Relaxed surfaces of TaNdGeThO8 (I-4)

Miller indices refer to the conventional cell with roughly a = 5.2 Å, c = 11.6 Å. A slab's termination, or an adsorbate's site, needn't be the most stable one. Unless it was free, the lattice is the bulk crystal's, which may come from another functional.

A (001) slab (2 Ge, 2 Nd, 16 O, 2 Ta and 2 Th atoms), relaxed in r2SCAN with the first 8 atoms held:
24
Lattice="5.2498 0 0 0 5.2498 0 0 0 26.1106" pbc="T T F"
Nd 0 0 11.617
Ta 2.625 2.625 11.617
O 1.246 1.804 12.577
O 4.004 3.445 12.577
O 3.854 0.883 13.534
O 1.396 4.367 13.534
Ge 2.625 0 14.479
Th 0 2.625 14.479
O 4.074 1.582 7.958
O 1.176 3.667 7.958
Th 2.625 0 8.791
Ge 0 2.625 8.76
O 0.964 1.419 9.695
O 4.286 3.83 9.695
O 3.441 1.213 10.692
O 1.809 4.037 10.692
O 1.671 1.169 15.429
O 3.579 4.08 15.429
O 4.313 1.464 16.369
O 0.937 3.786 16.369
Ta 0 0 17.177
Nd 2.625 2.625 17.356
O 1.191 0.9 18.231
O 4.059 4.35 18.231

A (100) slab (4 Ge, 4 Nd, 32 O, 4 Ta and 4 Th atoms), relaxed in r2SCAN with the first 16 atoms held:
48
Lattice="5.2498 0 0 0 11.4475 0 0 0 25.9859" pbc="T T F"
Nd 2.625 0 11.681
Th 0 2.862 11.681
Ta 2.625 5.724 11.681
Ge 0 8.586 11.681
O 1.246 4.764 12.501
O 4.021 9.531 12.563
O 4.429 0.96 12.926
O 0.883 7.64 12.91
O 1.742 1.917 13.076
O 3.445 6.683 13.06
O 3.854 3.807 13.423
O 1.379 10.488 13.485
Ta 0 0 14.305
Ge 2.625 2.862 14.305
Nd 0 5.724 14.305
Th 2.625 8.586 14.305
O 3.615 6.76 7.787
O 3.038 3.315 7.888
O 1.069 9.601 8.136
O 1.228 0.973 8.262
Nd 4.476 4.843 8.512
Ge 2.144 2.329 8.998
Th 2.79 8.293 8.975
Ta 0.378 10.949 9.239
O 3.81 10.532 9.394
O 0.875 3.434 9.627
O 1.806 6.628 10.288
O 3.198 1.903 10.358
O 4.348 7.68 10.511
O 0.635 0.694 10.75
O 3.866 4.67 10.743
O 1.151 9.61 10.71
O 1.99 6.418 15.236
O 4.009 10.394 15.243
O 1.474 3.887 15.276
O 3.527 1.957 15.475
O 4.677 7.626 15.628
O 0.819 0.905 15.698
O 1.75 9.158 16.359
O 4.065 4.808 16.592
Ta 2.247 5.225 16.747
Th 5.085 2.569 17.011
Ge 0.481 8.053 16.988
Nd 3.399 10.567 17.474
O 1.396 6.696 17.724
O 1.556 3.878 17.85
O 4.837 9.039 18.098
O 4.26 1.036 18.199

A (112) slab (4 Ge, 4 Nd, 32 O, 4 Ta and 4 Th atoms), relaxed in r2SCAN with the first 22 atoms held:
48
Lattice="6.8221 0 0 0 7.4243 0 0 0 28.558" pbc="T T F"
O 4.212 5.268 11.838
O 6.454 3.317 11.909
O 3.782 2.157 12.501
Nd 4.802 0 12.692
Th 1.391 1.856 12.692
Ta 4.802 3.712 12.692
Ge 1.391 5.568 12.692
O 2.318 7.062 13.001
O 2.051 4.075 13.412
O 6.608 5.813 13.43
O 6.213 1.611 14.039
O 4.761 4.107 14.519
O 2.192 1.555 14.953
O 4.434 7.029 15.023
O 1.762 5.869 15.616
Ta 2.782 0 15.806
Ge 6.193 1.856 15.806
Nd 2.782 3.712 15.806
Th 6.193 5.568 15.806
O 0.298 3.349 16.115
O 0.031 0.363 16.526
O 4.588 2.101 16.545
O 6.441 1.537 8.576
O 2.507 3.58 8.587
O 1.559 6.761 8.729
O 5.678 5.851 9.076
Ta 6.776 7.387 9.431
Ge 3.277 2.247 9.611
Nd 0.063 3.609 9.584
Th 3.342 5.596 9.572
O 3.9 0.582 9.783
O 4.53 3.388 10.107
O 1.745 2.102 10.499
O 1.441 5.248 10.947
O 6.678 0.332 11.288
O 4.132 5.381 17.071
O 2.733 0.487 17.606
O 0.187 5.302 17.982
O 2.326 3.13 18.331
Th 4.282 1.894 18.81
Ge 4.155 5.613 18.859
Nd 0.774 7.25 18.873
O 6.555 1.965 18.951
Ta 0.595 3.703 18.995
O 5.134 7.092 19.174
O 4.958 4.059 19.301
O 2.609 5.995 19.533
O 0.812 4.036 20.682

A (114) slab (5 Ge, 5 Nd, 40 O, 5 Ta and 5 Th atoms), relaxed in r2SCAN with the first 24 atoms held:
60
Lattice="7.4243 0 0 3.7122 9.3745 0 0 0 27.7188" pbc="T T F"
Ge 1.856 0.832 12.211
Th 5.568 0.832 12.211
O 2.157 3.777 12.343
O 5.323 8.447 12.374
O 7.787 1.603 12.81
O 5.268 3.151 12.826
O 7.029 6.343 12.788
O 9.525 7.872 12.817
O 3.349 1.215 13.109
O 4.107 5.867 13.155
Ta 3.712 4.05 13.344
Nd 7.424 4.05 13.344
Th 5.568 7.267 14.478
Ge 9.28 7.267 14.478
O 5.869 0.837 14.61
O 9.035 5.507 14.641
O 1.555 0.211 15.092
O 3.317 3.404 15.054
O 5.813 4.932 15.084
O 7.787 8.038 15.077
O 7.819 2.927 15.421
O 3.349 7.65 15.376
Nd 3.712 1.11 15.611
Ta 7.424 1.11 15.611
O 5.957 0.4 7.912
O 1.607 0.096 8.13
O 7.9 2.652 8.644
Nd 3.809 0.819 8.79
Ta 7.498 0.806 8.847
O 3.924 3.257 8.768
Ge 5.248 3.684 10.037
Th 1.823 3.804 9.964
O 5.9 6.854 10.035
O 5.462 1.94 10.259
O 8.948 6.163 10.319
O 10.845 9.262 10.497
O 2.128 1.531 10.588
O 6.858 4.262 10.601
O 7.848 8.827 10.729
O 4.028 4.651 10.854
Ta 7.388 7.015 11.038
Nd 3.775 7.033 11.111
Ge 5.524 4.411 16.745
Th 1.736 4.376 16.778
O 5.222 2.618 16.882
O 5.879 6.981 16.858
O 7.017 0.481 17.3
O 2.104 2.102 17.339
O 3.993 5.069 17.392
O 8.992 6.604 17.493
O 6.996 4.425 17.699
Nd 3.8 7.496 17.708
O 8.234 9.338 17.808
Ta 7.355 7.621 18.033
O 5.637 8.889 18.542
Ge 1.969 1.243 18.919
Th 5.63 1.664 18.86
O 7.799 1.63 19.605
O 3.508 1.746 19.661
O 7.36 7.095 19.689

A (001) slab (3 Ge, 3 Nd, 24 O, 3 Ta and 3 Th atoms), relaxed in r2SCAN with the first 16 atoms held:
36
Lattice="5.2498 0 0 0 5.2498 0 0 0 31.8343" pbc="T T F"
O 1.246 1.804 12.577
O 4.004 3.445 12.577
O 3.854 0.883 13.534
O 1.396 4.367 13.534
Ge 2.625 0 14.479
Th 0 2.625 14.479
O 1.742 1.229 15.424
O 3.508 4.021 15.424
O 4.429 1.379 16.381
O 0.82 3.871 16.381
Ta 0 0 17.341
Nd 2.625 2.625 17.341
O 1.379 0.82 18.301
O 3.871 4.429 18.301
O 4.021 1.742 19.258
O 1.229 3.508 19.258
O 4.077 1.58 7.966
O 1.172 3.67 7.966
Th 2.625 0 8.796
Ge 0 2.625 8.769
O 0.97 1.426 9.705
O 4.28 3.824 9.705
O 3.444 1.21 10.694
O 1.805 4.04 10.694
Nd 0 0 11.633
Ta 2.625 2.625 11.608
Th 2.625 0 20.207
Ge 0 2.625 20.195
O 0.955 1.459 21.151
O 4.295 3.791 21.151
O 3.562 1.159 22.093
O 1.688 4.091 22.093
Ta 2.625 2.625 22.898
Nd 0 0 23.081
O 1.434 1.726 23.953
O 3.816 3.523 23.953
